Relaxed structures: P63mc CdS(10-10) on Cmc21 Ag2GeS3(100)

3 cells of CdS(10-10) on 2 of Ag2GeS3(100), with [0001] along [010]; the film is strained by +3.5% and +3.3% in the plane and −3.9% along its normal. The learned potential PET-MAD placed the film on the substrate, for up to three pairs of terminations. DFT then relaxed up to 6 Å on each side of the interface, with the rest of the substrate held and the rest of the film rigid, and the same atoms of each slab alone.

The interface (32 Ag, 36 Cd, 16 Ge and 84 S atoms), relaxed in r2SCAN+rVV10:
168
Lattice="0 6.995 0 -12.8606 0 0 0 0 56" pbc="T T F"
S -12.127 2.043 7.039
S -5.697 2.043 7.039
S -8.917 4.957 7.034
S -2.487 4.957 7.034
Ag -9.844 2.766 7.687
Ag -3.414 2.766 7.687
Ag -6.638 4.227 7.683
Ag -0.207 4.227 7.683
Ge -12.65 1.108 8.92
Ge -6.219 1.108 8.92
Ge -9.436 5.888 8.918
Ge -3.006 5.888 8.918
S -8.545 0.989 8.992
S -2.115 0.989 8.992
S -11.761 6.005 8.985
S -5.331 6.005 8.985
S -12.116 2.107 10.786
S -5.685 2.107 10.786
Ag -9.642 2.52 10.768
Ag -3.212 2.52 10.768
Ag -12.854 4.477 10.77
Ag -6.423 4.477 10.77
S -8.899 4.892 10.785
S -2.469 4.892 10.785
Ag -6.439 1.037 12.999
Ag -0.008 1.037 12.999
S -8.93 1.36 12.954
S -2.5 1.36 12.954
S -12.146 5.635 12.954
S -5.715 5.635 12.954
Ag -9.654 5.958 12.999
Ag -3.224 5.958 12.999
Ge -9.464 2.377 14.8
Ge -3.034 2.377 14.8
S -11.8 2.51 14.8
S -5.37 2.51 14.8
S -8.585 4.485 14.8
S -2.155 4.485 14.8
Ge -12.679 4.618 14.8
Ge -6.249 4.618 14.8
Ag -6.439 1.037 16.602
Ag -0.008 1.037 16.602
S -8.93 1.36 16.646
S -2.5 1.36 16.646
S -12.146 5.635 16.646
S -5.715 5.635 16.646
Ag -9.654 5.958 16.602
Ag -3.224 5.958 16.602
S -12.146 2.138 18.809
S -5.715 2.138 18.809
S -8.93 4.857 18.809
S -2.5 4.857 18.809
Ag -9.654 2.46 18.854
Ag -3.224 2.46 18.854
Ag -6.439 4.535 18.854
Ag -0.008 4.535 18.854
S -8.585 0.988 20.655
S -2.155 0.988 20.655
Ge -12.679 1.121 20.655
Ge -6.249 1.121 20.655
Ge -9.464 5.875 20.655
Ge -3.034 5.875 20.655
S -11.8 6.007 20.655
S -5.37 6.007 20.655
S -12.146 2.138 22.501
S -5.715 2.138 22.501
Ag -9.654 2.46 22.457
Ag -3.224 2.46 22.457
Ag -6.439 4.535 22.457
Ag -0.008 4.535 22.457
S -8.93 4.857 22.501
S -2.5 4.857 22.501
S -8.879 1.315 24.621
S -2.632 1.279 24.645
S -12.229 5.702 24.643
Ag -9.735 5.964 24.644
Ag -0.131 1.102 24.692
S -5.723 5.649 24.692
Ag -6.351 1.111 24.808
Ag -3.204 5.813 24.784
S -11.821 2.569 26.417
S -8.585 4.392 26.413
Ge -9.487 2.292 26.465
Ge -12.682 4.666 26.504
Ge -6.271 4.653 26.547
Ge -2.984 2.216 26.578
S -2.143 4.344 26.571
S -5.351 2.545 26.675
Ag -9.825 6.035 27.682
Ag -3.453 5.928 27.987
S -12.245 5.951 28.222
S -2.315 1.089 28.288
S -9.128 1.297 28.331
S -5.895 5.874 28.342
Ag -6.588 1.478 28.613
Ag -12.698 1.616 28.678
S -11.644 2.808 30.618
S -3.03 3.257 30.601
S -7.223 2.906 30.665
Cd -11.657 5.301 30.706
Cd -7.19 5.398 30.671
Cd -3.024 5.625 31.146
S -9.43 6.383 31.478
Cd -9.424 2.005 31.59
Cd -1.004 2.249 31.714
Cd -5.034 2.292 31.74
S -0.805 6.628 31.675
S -5.204 6.688 31.715
S -9.448 3.022 33.993
Cd -9.441 5.614 33.964
S -5.153 3.114 34.147
S -0.877 3.099 34.116
Cd -5.17 5.664 34.071
Cd -0.859 5.659 34.055
Cd -11.588 2.157 35.123
Cd -7.301 2.157 35.123
Cd -3.015 2.157 35.123
S -11.588 6.579 35.078
S -7.301 6.579 35.078
S -3.014 6.579 35.078
S -11.588 3.079 37.504
S -7.301 3.079 37.504
S -3.014 3.079 37.504
Cd -11.588 5.655 37.457
Cd -7.301 5.655 37.457
Cd -3.014 5.655 37.457
S -9.444 6.579 38.531
S -5.157 6.579 38.531
S -0.87 6.579 38.531
Cd -9.445 2.157 38.577
Cd -5.158 2.157 38.577
Cd -0.871 2.157 38.577
Cd -9.444 5.655 40.91
Cd -5.157 5.655 40.91
Cd -0.871 5.655 40.91
S -9.445 3.079 40.957
S -5.158 3.079 40.957
S -0.871 3.079 40.957
Cd -11.588 2.157 42.03
Cd -7.301 2.157 42.03
Cd -3.015 2.157 42.03
S -11.588 6.579 41.984
S -7.301 6.579 41.984
S -3.014 6.579 41.984
S -11.588 3.079 44.41
S -7.301 3.079 44.41
S -3.014 3.079 44.41
Cd -11.588 5.655 44.364
Cd -7.301 5.655 44.364
Cd -3.014 5.655 44.364
Cd -9.445 2.126 45.421
Cd -5.158 2.126 45.421
Cd -0.871 2.126 45.421
S -9.444 6.548 45.434
S -5.157 6.548 45.434
S -0.871 6.548 45.434
S -9.443 3.003 47.851
S -5.156 3.003 47.851
S -0.869 3.003 47.851
Cd -9.444 5.651 47.881
Cd -5.157 5.651 47.881
Cd -0.87 5.651 47.881
Cd -11.585 1.746 48.342
Cd -7.298 1.746 48.342
Cd -3.011 1.746 48.342
S -11.587 6.4 48.973
S -7.301 6.4 48.973
S -3.014 6.4 48.973

The strained slab of P63mc CdS(10-10) alone (36 Cd and 36 S atoms), relaxed in r2SCAN+rVV10:
72
Lattice="0 6.995 0 -12.8606 0 0 0 0 32" pbc="T T F"
S -11.593 2.911 6.772
S -7.307 2.911 6.773
S -3.02 2.912 6.772
Cd -11.591 5.253 7.403
Cd -7.303 5.253 7.403
Cd -3.017 5.254 7.403
Cd -9.45 2.16 7.862
Cd -5.164 2.162 7.862
Cd -0.876 2.161 7.862
S -9.449 6.506 7.892
S -5.162 6.508 7.891
S -0.874 6.507 7.892
S -9.45 3.054 10.312
S -5.164 3.056 10.312
S -0.876 3.055 10.312
Cd -9.45 5.626 10.32
Cd -5.163 5.628 10.319
Cd -0.876 5.627 10.32
S -11.594 6.581 11.332
S -7.307 6.581 11.332
S -3.02 6.581 11.332
Cd -11.594 2.159 11.378
Cd -7.307 2.159 11.378
Cd -3.021 2.159 11.378
Cd -11.594 5.657 13.711
Cd -7.307 5.657 13.711
Cd -3.02 5.657 13.711
S -11.594 3.08 13.758
S -7.307 3.08 13.758
S -3.02 3.08 13.758
Cd -9.451 2.159 14.831
Cd -5.164 2.159 14.831
Cd -0.877 2.159 14.831
S -9.45 6.581 14.785
S -5.163 6.581 14.785
S -0.876 6.581 14.785
S -9.451 3.08 17.211
S -5.164 3.08 17.211
S -0.877 3.08 17.211
Cd -9.45 5.657 17.165
Cd -5.163 5.657 17.165
Cd -0.877 5.657 17.165
S -11.594 6.581 18.238
S -7.307 6.581 18.238
S -3.02 6.581 18.238
Cd -11.594 2.159 18.284
Cd -7.307 2.159 18.284
Cd -3.021 2.159 18.284
Cd -11.594 5.657 20.618
Cd -7.307 5.657 20.618
Cd -3.02 5.657 20.618
S -11.594 3.08 20.664
S -7.307 3.08 20.664
S -3.02 3.08 20.664
Cd -9.451 2.128 21.675
Cd -5.164 2.128 21.675
Cd -0.877 2.128 21.675
S -9.45 6.55 21.689
S -5.163 6.55 21.689
S -0.877 6.55 21.689
S -9.449 3.004 24.105
S -5.162 3.004 24.105
S -0.875 3.004 24.105
Cd -9.45 5.652 24.135
Cd -5.163 5.652 24.135
Cd -0.876 5.652 24.135
Cd -11.591 1.748 24.596
Cd -7.304 1.748 24.596
Cd -3.017 1.748 24.596
S -11.593 6.401 25.228
S -7.306 6.401 25.228
S -3.02 6.401 25.228
